Relaxed structures from a DFT study of Al on Si's site next to interstitial O in Si (Fd-3m)

They can include metastable forms, forms that only their symmetry keeps from distorting, and reference structures, such as a clean host or a free molecule. Many lattices were held, and may come from another functional. Learned potentials proposed many of the starting structures, and made any amorphous part.

A supercell with the defect (1 Al, 1 O and 215 Si atoms, net moment 1 μB), relaxed in HSE06:
217
Lattice="16.3327 0 0 0 0 16.3327 0 -16.3327 0" pbc="T T T"
Si 0.683 -15.65 0.683
Si 11.568 -15.651 0.675
Si 6.135 -15.647 0.688
Si 3.406 -12.926 0.68
Si 8.842 -12.925 0.668
Si 14.291 -12.928 0.674
Si 0.683 -10.205 0.685
Si 6.124 -10.206 0.68
Si 11.566 -10.204 0.668
Si 3.402 -7.484 0.685
Si 8.846 -7.484 0.679
Si 14.287 -7.495 0.686
Si 0.683 -4.768 0.69
Si 6.124 -4.763 0.685
Si 11.565 -4.767 0.683
Si 3.407 -2.043 0.689
Si 8.844 -2.043 0.688
Si 14.29 -2.043 0.684
Si 4.765 -14.288 2.041
Si 10.199 -14.286 2.024
Si 15.65 -14.287 2.038
Si 2.045 -11.566 2.042
Si 7.484 -11.567 2.038
Si 12.926 -11.56 2.025
Si 4.762 -8.845 2.043
Si 10.207 -8.845 2.038
Si 15.654 -8.835 2.034
Si 2.044 -6.123 2.05
Si 7.484 -6.123 2.043
Si 12.93 -6.124 2.041
Si 4.763 -3.404 2.048
Si 10.208 -3.403 2.044
Si 15.652 -3.402 2.044
Si 2.042 -0.68 2.044
Si 7.477 -0.68 2.036
Si 12.926 -0.678 2.039
Si 3.4 -15.647 3.4
Si 8.821 -15.642 3.374
Si 14.283 -15.644 3.395
Si 0.681 -12.927 3.397
Si 6.12 -12.924 3.401
Si 11.554 -12.916 3.377
Si 3.402 -10.204 3.405
Si 8.841 -10.202 3.398
Si 14.283 -10.178 3.371
Si 0.682 -7.483 3.404
Si 6.121 -7.482 3.404
Si 11.563 -7.479 3.399
Si 3.399 -4.758 3.412
Si 8.844 -4.761 3.406
Si 14.288 -4.761 3.403
Si 0.674 -2.035 3.405
Si 6.125 -2.042 3.402
Si 11.568 -2.04 3.4
Si 12.912 -14.27 4.732
Si 15.655 -11.515 4.708
Si 10.16 -0.68 4.712
Si 2.038 -14.292 4.767
Si 7.48 -14.285 4.757
Si 4.759 -11.566 4.765
Si 10.202 -11.562 4.755
Si 2.042 -8.841 4.767
Si 7.481 -8.842 4.763
Si 12.925 -8.837 4.756
Si 4.759 -6.12 4.768
Si 10.206 -6.119 4.766
Si 15.647 -6.125 4.76
Si 2.033 -3.393 4.771
Si 7.482 -3.4 4.768
Si 12.934 -3.397 4.768
Si 4.767 -0.672 4.757
Si 15.643 -0.669 4.76
Si 11.481 -15.622 6.035
Si 14.263 -12.836 6.03
Si 0.653 -15.633 6.126
Si 6.125 -15.647 6.123
Si 3.399 -12.929 6.126
Si 8.833 -12.916 6.116
Si 0.681 -10.204 6.122
Si 6.118 -10.201 6.122
Si 11.555 -10.192 6.115
Si 3.401 -7.48 6.127
Si 8.841 -7.479 6.123
Si 14.288 -7.483 6.124
Si 0.671 -4.762 6.123
Si 6.12 -4.761 6.127
Si 11.57 -4.759 6.126
Si 3.405 -2.031 6.12
Si 8.846 -2.039 6.122
Si 14.274 -2.011 6.127
Si 15.617 -14.158 7.365
Si 12.801 -0.645 7.372
Si 4.765 -14.288 7.486
Si 10.187 -14.278 7.471
Si 2.039 -11.569 7.488
Si 7.477 -11.559 7.481
Si 12.919 -11.546 7.47
Si 4.759 -8.842 7.487
Si 10.2 -8.838 7.483
Si 15.65 -8.846 7.483
Si 2.035 -6.12 7.492
Si 7.482 -6.121 7.487
Si 12.927 -6.124 7.488
Si 4.76 -3.395 7.492
Si 10.209 -3.4 7.489
Si 15.628 -3.401 7.49
Si 2.045 -0.655 7.486
Si 7.484 -0.679 7.483
Si 14.133 -15.488 8.558
Si 8.845 -15.649 8.842
Si 0.664 -12.928 8.837
Si 6.126 -12.925 8.845
Si 11.559 -12.918 8.828
Si 3.403 -10.207 8.845
Si 8.846 -10.206 8.841
Si 14.288 -10.206 8.844
Si 0.679 -7.489 8.85
Si 6.138 -7.499 8.844
Si 11.565 -7.485 8.847
Si 3.446 -4.805 8.849
Si 8.846 -4.764 8.846
Si 0.872 -2.227 8.757
Si 11.568 -2.027 8.84
Si 3.412 -15.646 8.856
Si 14.285 -4.769 8.858
Si 6.128 -2.04 8.85
O 15.211 -0.215 9.115
Si 2.058 -14.269 10.207
Si 7.485 -14.289 10.206
Si 12.921 -14.283 10.18
Si 4.776 -11.556 10.206
Si 10.206 -11.565 10.198
Si 15.651 -11.566 10.205
Si 7.492 -8.852 10.208
Si 2.043 -8.85 10.209
Si 12.928 -8.847 10.207
Si 4.792 -6.151 10.221
Si 10.194 -6.137 10.208
Si 15.652 -6.129 10.213
Si 7.489 -3.404 10.209
Si 12.908 -3.418 10.211
Si 4.769 -0.68 10.213
Si 10.205 -0.68 10.205
Si 2.112 -3.473 10.264
Al 15.885 -0.915 10.502
Si 6.128 -15.65 11.572
Si 11.587 -15.666 11.557
Si 3.416 -12.911 11.559
Si 8.858 -12.937 11.563
Si 14.305 -12.95 11.555
Si 0.679 -10.209 11.569
Si 6.135 -10.208 11.568
Si 11.576 -10.218 11.565
Si 3.41 -7.498 11.575
Si 8.847 -7.497 11.57
Si 14.289 -7.49 11.572
Si 0.678 -4.79 11.597
Si 6.138 -4.77 11.575
Si 11.55 -4.777 11.561
Si 3.431 -2.041 11.596
Si 8.847 -2.041 11.569
Si 0.831 -15.605 11.682
Si 14.238 -2.185 11.685
Si 4.763 -14.29 12.928
Si 10.222 -14.303 12.922
Si 15.67 -14.293 12.941
Si 2.042 -11.569 12.928
Si 7.495 -11.575 12.925
Si 12.942 -11.584 12.921
Si 4.772 -8.855 12.935
Si 10.214 -8.855 12.926
Si 15.652 -8.85 12.932
Si 2.051 -6.142 12.945
Si 7.495 -6.132 12.934
Si 12.928 -6.125 12.928
Si 4.784 -3.412 12.946
Si 10.207 -3.404 12.929
Si 7.488 -0.681 12.932
Si 12.927 -0.697 12.948
Si 15.652 -3.47 13.006
Si 2.113 -0.683 13.008
Si 3.454 -15.651 14.341
Si 8.852 -15.654 14.288
Si 14.301 -15.661 14.288
Si 0.682 -12.922 14.298
Si 6.128 -12.931 14.285
Si 11.575 -12.935 14.284
Si 3.404 -10.211 14.292
Si 8.85 -10.21 14.287
Si 14.293 -10.214 14.287
Si 0.682 -7.498 14.301
Si 6.127 -7.486 14.293
Si 11.569 -7.489 14.285
Si 3.407 -4.767 14.298
Si 8.85 -4.766 14.293
Si 14.29 -4.812 14.34
Si 0.689 -2.049 14.306
Si 6.139 -2.044 14.303
Si 11.557 -2.044 14.303
Si 7.487 -14.291 15.645
Si 12.934 -14.295 15.646
Si 4.768 -11.569 15.649
Si 10.21 -11.57 15.643
Si 12.932 -8.848 15.644
Si 10.211 -6.128 15.649
Si 2.046 -14.29 15.655
Si 15.655 -11.562 15.657
Si 2.046 -8.852 15.658
Si 7.488 -8.848 15.651
Si 15.658 -6.152 15.68
Si 4.766 -6.127 15.658
Si 2.047 -3.408 15.664
Si 7.493 -3.408 15.659
Si 12.928 -3.407 15.658
Si 4.793 -0.686 15.682
Si 10.199 -0.681 15.66
Si 15.657 -0.684 15.659
